Relaxed structures from a DFT study of a stack of nitrided SiO2 on 4H-SiC(11-20)

They can include metastable forms and reference structures, such as a clean host or a free molecule. Learned potentials proposed many of the starting structures, and made any amorphous part.

A periodic cell (C68H4N12O60Si107), relaxed in r2SCAN:
251
Lattice="10.6618 0 0 0 10.0772 0 0.2082 1.0451 27.3764" pbc="T T T"
Si 2.633 0.173 0.597
C 2.722 2.133 0.56
Si 0.947 2.884 0.634
Si 8.014 0.403 0.726
Si 9.949 5.389 0.68
Si 6.195 7.819 0.71
C 6.301 9.692 0.7
Si 6.266 2.856 0.78
Si 4.586 5.289 0.776
Si 0.933 7.844 0.77
N 1.003 9.608 0.85
N 7.851 2.154 0.907
N 0.874 4.646 0.851
N 6.21 4.609 0.896
N 4.621 7.041 0.906
N 10.007 7.139 0.898
C 0.04 2.131 2.131
C 8.932 4.671 2.123
C 3.616 9.662 2.127
Si 0.073 0.242 2.17
Si 5.374 0.266 2.199
C 5.346 2.15 2.244
Si 3.581 2.747 2.201
Si 8.91 2.78 2.174
C 3.581 4.645 2.218
Si 1.817 5.276 2.202
Si 7.162 5.287 2.196
C 1.872 7.157 2.219
C 7.202 7.175 2.151
Si 3.643 7.756 2.207
Si 8.977 7.802 2.18
C 8.96 9.704 2.156
Si 2.717 0.222 3.71
Si 8.067 0.251 3.734
C 2.692 2.121 3.726
C 8.062 2.154 3.749
Si 0.916 2.755 3.721
C 0.933 4.648 3.747
Si 9.819 5.286 3.725
C 9.828 7.187 3.749
Si 6.296 7.802 3.732
C 0.936 9.69 3.74
C 6.284 9.694 3.728
Si 6.269 2.77 3.762
C 6.283 4.664 3.758
Si 4.492 5.277 3.761
C 4.515 7.178 3.765
Si 0.955 7.797 3.754
Si 0.059 0.242 5.282
Si 5.392 0.242 5.272
C 0.048 2.136 5.275
C 5.38 2.138 5.288
Si 3.598 2.754 5.275
Si 8.937 2.765 5.288
C 3.602 4.644 5.29
C 8.937 4.654 5.273
Si 1.824 5.276 5.285
Si 7.162 5.286 5.289
C 1.839 7.174 5.288
C 7.173 7.181 5.276
Si 3.618 7.8 5.29
Si 8.948 7.803 5.285
C 3.612 9.689 5.264
C 8.943 9.692 5.277
C 2.715 2.136 6.82
C 8.046 2.14 6.828
Si 0.938 2.76 6.817
Si 6.269 2.764 6.824
C 0.94 4.648 6.823
C 6.272 4.653 6.826
Si 4.494 5.28 6.826
Si 9.828 5.283 6.816
C 4.502 7.176 6.828
C 9.834 7.177 6.821
Si 0.949 7.8 6.822
Si 6.278 7.802 6.813
C 0.945 9.689 6.826
C 6.276 9.691 6.812
Si 2.721 10.32 6.814
Si 8.053 10.323 6.818
C 7.17 7.178 8.347
Si 5.387 10.323 8.349
C 5.379 2.14 8.355
C 10.713 2.136 8.359
Si 3.603 2.762 8.365
Si 8.936 2.761 8.368
C 8.938 4.65 8.358
C 3.605 4.651 8.362
Si 1.829 5.28 8.359
Si 7.163 5.285 8.36
C 1.838 7.176 8.354
Si 3.614 7.802 8.365
Si 8.946 7.8 8.356
C 3.609 9.691 8.359
C 8.943 9.69 8.358
Si 10.719 10.319 8.371
C 2.711 2.138 9.913
C 8.043 2.138 9.91
Si 0.932 2.756 9.903
Si 6.265 2.766 9.891
C 0.938 4.645 9.897
C 6.272 4.654 9.897
Si 4.497 5.284 9.897
Si 9.823 5.277 9.899
C 4.509 7.181 9.903
C 9.838 7.173 9.889
Si 0.955 7.797 9.891
Si 6.286 7.804 9.884
C 0.947 9.687 9.922
C 6.278 9.691 9.88
Si 2.723 10.319 9.908
Si 8.056 10.321 9.899
C 10.704 2.131 11.441
C 5.382 2.15 11.423
C 8.924 4.643 11.445
C 3.619 4.659 11.435
Si 1.832 5.27 11.429
Si 7.151 5.288 11.437
C 1.849 7.177 11.415
C 7.178 7.185 11.415
Si 3.63 7.802 11.448
Si 8.965 7.802 11.425
C 8.941 9.694 11.441
Si 5.399 10.326 11.413
Si 8.92 2.749 11.462
Si 3.592 2.767 11.456
C 3.611 9.698 11.455
Si 10.718 10.311 11.475
C 2.666 2.147 13.039
C 8.019 2.128 13.041
Si 0.891 2.723 13.011
Si 6.251 2.773 12.98
C 0.931 4.628 12.976
C 6.266 4.663 13.015
Si 4.481 5.292 12.997
Si 9.844 5.285 12.958
C 4.553 7.175 13.015
C 9.888 7.173 12.957
Si 0.996 7.791 12.972
Si 6.319 7.8 12.974
C 6.293 9.695 12.952
Si 2.706 10.339 13.005
Si 8.071 10.301 13.01
C 0.951 9.679 13.078
N 2.014 7.108 14.239
N 10.575 2.007 14.326
N 5.224 2.145 14.258
N 3.492 4.628 14.312
N 7.323 7.141 14.275
N 9.01 9.581 14.349
Si 1.881 5.373 14.411
Si 8.936 7.819 14.437
Si 5.348 10.458 14.372
Si 8.991 2.767 14.538
Si 3.643 2.875 14.47
C 8.997 4.67 14.545
Si 7.24 5.381 14.464
Si 3.589 7.823 14.479
C 3.651 9.689 14.483
Si 10.6 10.331 14.565
H 3.141 10.044 15.389
O 6.35 10.116 15.583
O 0.918 5.156 15.729
O 9.644 7.112 15.748
H 8.411 2.272 15.806
O 6.459 4.93 15.807
Si 9.978 5.501 15.916
O 4.182 7.318 15.906
O 3.143 2.522 15.998
O 0.443 9.896 16.081
O 4.152 4.681 17.129
Si 5.736 5.048 17.229
Si 6.395 10.013 17.164
Si 3.333 3.319 17.415
O 9.535 5.054 17.409
Si 4.637 7.593 17.43
O 5.136 9.118 17.625
O 7.775 9.332 17.589
Si 0.531 9.971 17.715
O 6.413 1.409 17.777
O 5.839 6.563 17.768
O 0.386 1.443 18.123
O 1.898 3.576 18.083
O 6.406 3.997 18.25
O 1.957 9.437 18.266
O 4.219 2.5 18.509
O 3.423 7.333 18.463
O 10.081 9.142 18.571
Si 5.828 2.562 18.716
Si 0.941 2.659 19.014
Si 9.869 5.02 18.989
Si 8.527 9.277 19.012
O 0.43 6.043 19.313
Si 2.744 8.508 19.34
O 10.318 3.536 19.446
O 7.886 8.019 19.796
O 8.614 5.488 19.91
O 8.265 10.585 19.944
O 3.943 9.312 20.062
O 6.304 2.326 20.225
O 1.81 2.15 20.274
O 1.783 7.909 20.5
Si 0.658 6.786 20.739
Si 8.43 6.861 20.771
Si 7.206 1.202 20.964
O 9.898 7.4 21.232
Si 4.56 9.777 21.477
O 6.145 10.144 21.458
Si 2.348 1.829 21.748
O 3.744 1.038 21.843
O 1.036 5.708 21.895
O 7.462 6.625 22.034
O 8.056 1.959 22.121
O 1.174 0.967 22.471
O 4.302 8.582 22.535
O 2.643 3.164 22.623
O 9.686 4.111 22.641
O 7.005 4.217 22.938
Si 8.329 3.275 23.036
Si 0.182 5.153 23.16
Si 6.839 5.794 23.293
O 5.303 6.304 23.556
Si 4.94 7.881 23.84
O 10.177 6.364 23.969
O 6.394 8.532 24.054
Si 1.023 10.84 24.068
Si 2.316 3.391 24.192
O 1.206 4.546 24.245
O 10.135 10.716 24.437
O 1.913 9.585 24.522
O 8.589 2.788 24.567
O 7.689 5.982 24.669
O 1.647 2.058 24.817
O 8.887 8.259 25.046
O 7.56 10.525 25.014
O 3.603 3.743 25.085
Si 9.097 6.659 25.113
O 4.01 8.222 25.135
Si 8.896 1.333 25.192
Si 7.432 8.935 25.196
Si 2.852 9.172 25.769
Si 4.043 3.995 26.617
O 9.538 6.124 26.577
O 6.906 8.4 26.621
O 3.394 10.492 26.613
O 9.171 1.318 26.779
O 5.596 3.476 26.828
H 0.41 3.618 26.777
O 4.112 5.623 26.842
O 1.888 8.369 26.794
H 5.97 11.084 27.186

A periodic cell (C68H4N12O60Si107), relaxed in HSE06:
251
Lattice="10.6618 0 0 0 10.0772 0 0.2082 1.0451 27.3764" pbc="T T T"
Si 2.632 0.168 0.616
C 2.722 2.13 0.582
Si 8.012 0.404 0.742
Si 0.949 2.881 0.657
Si 9.951 5.387 0.695
Si 6.198 7.815 0.729
C 6.301 9.689 0.719
Si 6.261 2.852 0.803
Si 4.59 5.282 0.799
Si 0.938 7.842 0.788
N 7.845 2.15 0.931
N 0.873 4.642 0.87
N 6.21 4.602 0.918
N 4.629 7.033 0.927
N 10.015 7.134 0.918
N 1.006 9.603 0.871
C 0.038 2.126 2.146
C 8.933 4.667 2.135
C 3.618 9.656 2.14
Si 0.075 0.237 2.186
Si 5.375 0.261 2.215
Si 3.579 2.742 2.216
Si 8.909 2.776 2.19
C 3.58 4.639 2.235
Si 1.817 5.271 2.217
Si 7.164 5.282 2.213
C 1.878 7.151 2.232
C 7.208 7.169 2.165
Si 3.648 7.75 2.222
Si 8.982 7.797 2.194
C 8.962 9.699 2.167
C 5.342 2.143 2.261
Si 2.718 0.216 3.72
Si 8.068 0.247 3.742
C 2.69 2.115 3.737
Si 0.916 2.75 3.732
Si 9.821 5.282 3.733
Si 6.3 7.796 3.741
C 6.286 9.689 3.738
C 8.061 2.149 3.761
Si 6.27 2.765 3.773
C 0.933 4.643 3.758
C 6.284 4.659 3.77
Si 4.494 5.273 3.772
C 4.52 7.173 3.777
C 9.832 7.182 3.759
Si 0.958 7.792 3.763
C 0.938 9.685 3.751
Si 0.059 0.238 5.289
Si 5.393 0.238 5.278
C 0.047 2.131 5.282
C 5.378 2.132 5.295
Si 3.598 2.749 5.281
Si 8.937 2.76 5.296
C 3.603 4.639 5.296
C 8.938 4.65 5.278
Si 1.827 5.272 5.291
Si 7.165 5.282 5.297
C 1.843 7.169 5.293
C 7.177 7.176 5.281
Si 3.621 7.795 5.297
Si 8.95 7.799 5.291
C 3.614 9.684 5.27
C 8.945 9.687 5.283
C 2.714 2.131 6.823
C 8.046 2.136 6.831
Si 0.939 2.755 6.819
Si 6.269 2.76 6.826
C 0.941 4.644 6.826
C 6.274 4.649 6.829
Si 4.497 5.275 6.828
Si 9.831 5.279 6.818
C 4.506 7.171 6.831
C 9.838 7.173 6.823
Si 0.952 7.795 6.823
Si 6.281 7.798 6.815
C 0.947 9.684 6.829
C 6.277 9.686 6.815
Si 2.721 10.315 6.816
Si 8.054 10.319 6.82
C 7.174 7.173 8.344
Si 5.387 10.319 8.348
C 5.378 2.135 8.354
C 10.712 2.131 8.357
Si 3.603 2.757 8.363
Si 8.936 2.756 8.366
C 3.606 4.646 8.36
C 8.939 4.645 8.355
Si 1.831 5.276 8.357
Si 7.165 5.281 8.358
C 1.842 7.171 8.351
Si 3.616 7.797 8.363
Si 8.949 7.796 8.353
C 3.611 9.687 8.357
C 8.945 9.685 8.356
Si 10.72 10.316 8.37
C 2.711 2.133 9.908
C 8.042 2.134 9.904
Si 0.932 2.752 9.897
Si 6.266 2.762 9.885
C 0.939 4.641 9.89
C 6.274 4.65 9.892
Si 4.5 5.28 9.89
Si 9.825 5.273 9.893
C 4.514 7.176 9.898
C 9.843 7.169 9.881
Si 0.958 7.793 9.884
Si 6.289 7.8 9.877
C 0.949 9.683 9.918
C 6.28 9.687 9.875
Si 2.724 10.315 9.903
Si 8.057 10.318 9.893
C 5.381 2.146 11.413
C 10.703 2.127 11.43
Si 3.593 2.763 11.448
C 8.924 4.639 11.435
C 3.62 4.655 11.424
Si 1.835 5.266 11.418
Si 7.152 5.285 11.428
C 1.854 7.173 11.402
C 7.182 7.181 11.403
Si 3.634 7.797 11.44
Si 8.968 7.798 11.413
C 3.614 9.695 11.445
C 8.943 9.69 11.431
Si 5.4 10.323 11.404
Si 8.92 2.744 11.453
Si 10.719 10.307 11.468
Si 9.846 5.283 12.943
C 9.895 7.169 12.939
C 6.298 9.692 12.941
C 2.665 2.143 13.026
C 8.019 2.126 13.027
Si 0.889 2.718 12.995
Si 6.25 2.769 12.965
C 0.931 4.623 12.96
C 6.267 4.66 13.003
Si 4.482 5.288 12.982
C 4.559 7.171 13.002
Si 1 7.788 12.955
Si 6.324 7.796 12.958
Si 2.708 10.336 12.99
Si 8.075 10.298 12.997
C 0.953 9.677 13.067
N 5.221 2.141 14.237
N 2.02 7.104 14.214
N 10.573 2.002 14.304
N 3.49 4.624 14.291
N 7.332 7.137 14.251
N 9.015 9.577 14.331
Si 1.883 5.372 14.387
Si 7.245 5.382 14.447
Si 8.941 7.815 14.412
Si 5.348 10.457 14.356
Si 8.994 2.767 14.517
Si 3.643 2.874 14.452
C 9.001 4.67 14.529
Si 3.59 7.822 14.462
C 3.652 9.687 14.464
Si 10.6 10.33 14.553
H 3.143 10.043 15.369
O 6.34 10.121 15.575
O 0.919 5.161 15.704
O 9.646 7.113 15.722
H 8.418 2.274 15.786
O 6.465 4.946 15.792
Si 9.983 5.507 15.896
O 4.168 7.327 15.895
O 3.15 2.528 15.983
O 0.438 9.914 16.076
O 4.156 4.683 17.106
Si 5.734 5.056 17.209
Si 6.378 10.018 17.156
Si 3.337 3.325 17.398
O 9.551 5.076 17.393
Si 4.623 7.598 17.417
O 5.118 9.122 17.608
O 7.748 9.335 17.598
Si 0.527 9.979 17.71
O 6.402 1.414 17.765
O 5.826 6.569 17.751
O 0.409 1.447 18.128
O 1.907 3.577 18.074
O 6.405 4.004 18.226
O 1.938 9.421 18.27
O 4.222 2.513 18.493
O 3.417 7.335 18.454
O 10.061 9.168 18.555
Si 5.828 2.575 18.698
Si 0.947 2.672 19.01
Si 9.874 5.032 18.973
Si 8.514 9.294 19.011
O 0.436 6.04 19.32
Si 2.736 8.5 19.339
O 10.315 3.544 19.417
O 7.894 8.033 19.803
O 8.618 5.504 19.888
O 8.253 10.598 19.944
O 3.935 9.3 20.063
O 6.304 2.345 20.206
O 1.796 2.188 20.291
O 1.785 7.897 20.503
Si 0.658 6.779 20.746
Si 8.433 6.866 20.764
Si 7.195 1.222 20.956
O 9.9 7.394 21.232
O 6.13 10.17 21.445
Si 4.552 9.785 21.468
O 3.727 1.039 21.823
Si 2.343 1.845 21.756
O 1.028 5.707 21.905
O 7.465 6.622 22.024
O 8.04 1.981 22.112
O 1.172 0.985 22.483
O 4.311 8.601 22.539
O 2.664 3.165 22.64
O 9.675 4.122 22.663
O 6.998 4.23 22.948
Si 8.316 3.284 23.042
Si 0.178 5.157 23.173
Si 6.841 5.809 23.291
O 5.307 6.324 23.553
Si 4.938 7.897 23.845
O 10.187 6.367 23.992
O 6.391 8.54 24.073
Si 1.019 10.855 24.078
Si 2.323 3.396 24.204
O 1.208 4.543 24.244
O 10.133 10.736 24.45
O 1.898 9.598 24.539
O 8.567 2.783 24.567
O 7.696 5.997 24.664
O 1.65 2.066 24.825
O 7.56 10.522 25.031
O 3.598 3.751 25.11
Si 9.1 6.665 25.126
O 3.998 8.237 25.131
O 8.884 8.262 25.063
Si 8.887 1.339 25.203
Si 7.43 8.935 25.214
Si 2.843 9.181 25.778
Si 4.043 3.994 26.64
O 9.537 6.133 26.591
O 6.906 8.405 26.639
O 3.385 10.493 26.628
O 9.158 1.334 26.789
H 0.418 3.619 26.796
O 1.887 8.376 26.806
O 5.592 3.474 26.852
O 4.114 5.619 26.868
H 5.971 11.079 27.205
